Relaxed surfaces of CdTe (F-43m)

Miller indices refer to the conventional cell with roughly a = 6.5 Å. A slab's termination, or an adsorbate's site, needn't be the most stable one. Unless it was free, the lattice is the bulk crystal's, which may come from another functional.

A (110) slab (10 Cd and 10 Te atoms), relaxed in r2SCAN+rVV10 with the first 4 atoms held:
20
Lattice="4.618 0 0 0 6.5308 0 0 0 35.1609" pbc="T T F"
Cd 0 0 16.426
Te 2.309 1.633 16.426
Cd 2.309 3.265 18.735
Te 0 4.898 18.735
Te 2.309 1.772 6.997
Cd 0 0.485 7.828
Cd 2.309 3.223 9.392
Te 0 4.867 9.58
Te 2.309 1.64 11.778
Cd 0 6.53 11.878
Cd 2.309 3.243 14.102
Te 0 4.876 14.147
Te 2.309 1.611 21.013
Cd 0 6.508 21.059
Cd 2.309 3.265 23.283
Te 0 4.905 23.383
Te 2.309 1.602 25.581
Cd 0 6.488 25.769
Cd 2.309 3.75 27.333
Te 0 5.038 28.164
